Relaxed surfaces of RaSnAs2 (I4/mcm)

Miller indices refer to the conventional cell with roughly a = 8.1 Å, c = 7.2 Å. A slab's termination, or an adsorbate's site, needn't be the most stable one. Unless it was free, the lattice is the bulk crystal's, which may come from another functional.

A (110) slab (24 As, 12 Ra and 12 Sn atoms), relaxed in r2SCAN+rVV10:
48
Lattice="7.1811 0 0 0 11.5035 0 0 0 33.1753" pbc="T T F"
Ra 1.795 0 8.388
Ra 1.795 5.752 8.388
As 0.159 2.876 8.847
As 3.431 8.628 8.847
Sn 5.488 2.876 10.735
Sn 5.284 8.628 10.735
As 3.687 0.917 10.833
As 3.687 4.834 10.833
As 7.085 6.669 10.833
As 7.085 10.586 10.833
Sn 1.881 2.876 10.923
Sn 1.709 8.628 10.923
As 7.178 2.876 12.806
As 3.593 8.628 12.806
Ra 1.795 0 13.679
Ra 5.386 0 13.745
Ra 1.795 5.752 13.679
Ra 5.386 5.752 13.745
As 3.6 2.876 14.606
As 7.172 8.628 14.606
As 0.026 0.897 16.588
Sn 1.816 2.876 16.588
Sn 5.402 2.876 16.588
As 0.026 4.855 16.588
As 3.565 6.648 16.588
Sn 1.775 8.628 16.588
Sn 5.37 8.628 16.588
As 3.565 10.607 16.588
As 3.6 2.876 18.569
As 7.172 8.628 18.569
Ra 5.386 0 19.43
Ra 5.386 5.752 19.43
Ra 1.795 0 19.496
Ra 1.795 5.752 19.496
As 7.178 2.876 20.369
As 3.593 8.628 20.369
As 3.687 0.917 22.342
Sn 1.881 2.876 22.253
As 3.687 4.834 22.342
As 7.085 6.669 22.342
Sn 1.709 8.628 22.253
As 7.085 10.586 22.342
Sn 5.488 2.876 22.44
Sn 5.284 8.628 22.44
As 0.159 2.876 24.328
As 3.431 8.628 24.328
Ra 1.795 0 24.787
Ra 1.795 5.752 24.787

A (110) slab (12 As, 6 Ra and 6 Sn atoms), relaxed in r2SCAN+rVV10 with the first 8 atoms held:
24
Lattice="6.7805 0 0 -2.9778 6.0916 0 0 0 31.1951" pbc="T T F"
As -0.538 4.569 13.712
Ra 0.951 1.523 14.607
Ra 2.852 4.569 14.607
As 4.341 1.523 15.503
Sn 3.39 0 17.483
Sn -1.489 3.046 17.483
As 1.142 3.52 17.483
As -2.218 5.617 17.483
As 4.341 1.523 8.361
Ra 0.951 1.523 9.034
Ra 2.852 4.569 9.034
As -0.538 4.569 9.692
Sn 3.396 0.009 11.696
Sn 5.286 3.037 11.696
As 6.037 0.464 11.807
As 2.644 2.582 11.807
As 4.341 1.523 19.47
Ra 0.951 1.523 20.312
Ra 2.852 4.569 20.312
As -0.538 4.569 21.343
Sn 3.499 0.174 23.133
Sn 5.183 2.872 23.133
As 6.102 0.424 23.297
As 2.58 2.622 23.297

A (211) slab (16 As, 8 Ra and 8 Sn atoms), relaxed in r2SCAN+rVV10:
32
Lattice="6.7805 0 0 -1.0764 10.797 0 0 0 27.2779" pbc="T T F"
Ra 3.184 7.254 8.015
As 0.623 1.059 8.177
Sn 3.12 1.638 8.445
As 4.172 3.884 8.727
As -0.394 7.395 8.71
As 2.987 10.208 9.399
Ra 0.874 4.413 9.567
Sn 0.342 9.773 9.591
Ra 5.815 1.806 11.211
Sn 5.364 7.157 11.215
As 2.726 6.79 11.386
As 2.411 2.251 11.979
As -0.56 9.508 12.093
As 6.045 4.976 12.569
Sn 3.396 4.59 12.787
Ra 2.823 10.018 12.846
Ra 0.98 7.394 14.432
Sn 1.483 2.025 14.491
As 5.615 1.638 14.709
As 4.363 7.904 15.185
As 2.468 4.363 15.299
As 1.077 10.622 15.892
Ra 5.845 4.809 16.067
Sn 5.219 10.255 16.063
Ra 4.005 2.201 17.711
Sn 3.461 7.638 17.687
As 0.816 7.204 17.879
As 0.708 2.73 18.551
As 4.197 10.017 18.567
Sn 1.759 4.976 18.833
As 4.256 5.555 19.101
Ra 0.619 10.158 19.263

A (112) slab (16 As, 8 Ra and 8 Sn atoms), relaxed in r2SCAN+rVV10:
32
Lattice="6.7805 0 0 0 11.5035 0 0 0 28.1032" pbc="T T F"
As 0.208 2.876 8.769
Sn 4.488 8.628 8.888
Ra 2.394 0.239 9.308
Ra 2.394 5.513 9.308
As 6.104 6.634 9.483
As 6.104 10.621 9.483
As 4.817 2.876 10.197
Sn 0.301 8.628 10.918
Sn 0.432 2.876 11.326
As 2.93 8.628 11.318
Ra 4.79 0.045 12.408
Ra 4.79 5.706 12.408
As 1.446 0.863 12.655
As 1.446 4.889 12.655
As 6.416 8.628 13.522
Sn 2.239 8.628 13.945
Sn 2.388 2.876 14.158
As 4.993 2.876 14.581
As 3.181 6.615 15.448
As 3.181 10.64 15.448
Ra 6.618 5.797 15.695
Ra 6.618 11.458 15.695
As 1.698 2.876 16.785
Sn 4.196 8.628 16.778
Sn 4.326 2.876 17.186
As 6.591 8.628 17.906
As 5.304 0.882 18.621
As 5.304 4.869 18.621
Ra 2.234 5.991 18.796
Ra 2.234 11.264 18.796
Sn 0.14 2.876 19.216
As 4.419 8.628 19.334

A (100) slab (12 As, 6 Ra and 6 Sn atoms), relaxed in r2SCAN+rVV10:
24
Lattice="7.1811 0 0 0 8.1342 0 0 0 26.8546" pbc="T T F"
As 3.591 2.622 7.951
As 0 5.513 7.951
Sn 1.795 4.067 9.257
Sn 5.386 4.067 9.257
Ra 1.795 0 9.479
Ra 5.386 0 9.479
As 0 2.653 10.694
As 3.591 5.481 10.694
As 3.591 1.415 12.046
As 0 6.719 12.046
Sn 1.795 0 13.427
Sn 5.386 0 13.427
Ra 1.795 4.067 13.427
Ra 5.386 4.067 13.427
As 0 1.415 14.808
As 3.591 6.719 14.808
As 3.591 2.653 16.161
As 0 5.481 16.161
Ra 1.795 0 17.376
Ra 5.386 0 17.376
Sn 1.795 4.067 17.598
Sn 5.386 4.067 17.598
As 0 2.622 18.904
As 3.591 5.513 18.904

A (111) slab (20 As, 10 Ra and 10 Sn atoms), relaxed in r2SCAN+rVV10:
40
Lattice="10.8505 0 0 4.7526 9.7543 0 0 0 27.1432" pbc="T T F"
As 4.754 6.209 8.654
Ra 12.562 7.502 8.827
Ra 4.464 2.95 8.931
As 9.259 8.498 8.888
Sn 6.34 8.323 9.303
As 11.907 4.009 9.382
Sn 9.824 2.65 9.485
As 9.7 0.148 10.206
As 7.493 3.511 10.214
As 4.949 0.04 10.866
Sn 7.406 1.072 11.316
Sn 4.399 6.161 11.273
Ra 9.688 6.156 11.254
Ra 1.935 1.35 11.522
As 6.539 7.543 11.908
As 4.13 3.72 12.331
As 12.899 7.098 12.277
As 10.54 3.251 13.196
Ra 7.278 4.571 13.52
Sn 12.763 4.722 13.473
Ra 15.096 9.416 13.623
Sn 9.61 9.265 13.671
As 7.081 0.981 13.947
As 2.641 0.513 14.812
As 9.475 6.889 14.866
As 4.985 6.444 15.235
Ra 4.835 2.883 15.621
Sn 10.215 3.16 15.827
Sn 7.124 7.826 15.87
Ra 12.686 7.831 15.889
As 12.672 4.193 16.278
As 10.129 0.721 16.929
As 7.921 4.085 16.938
Sn 7.797 1.583 17.658
As 5.714 0.223 17.761
Sn 5.183 5.664 17.84
Ra 2.306 1.282 18.213
As 13.115 5.489 18.255
Ra 9.812 6.485 18.316
As 6.769 7.778 18.489
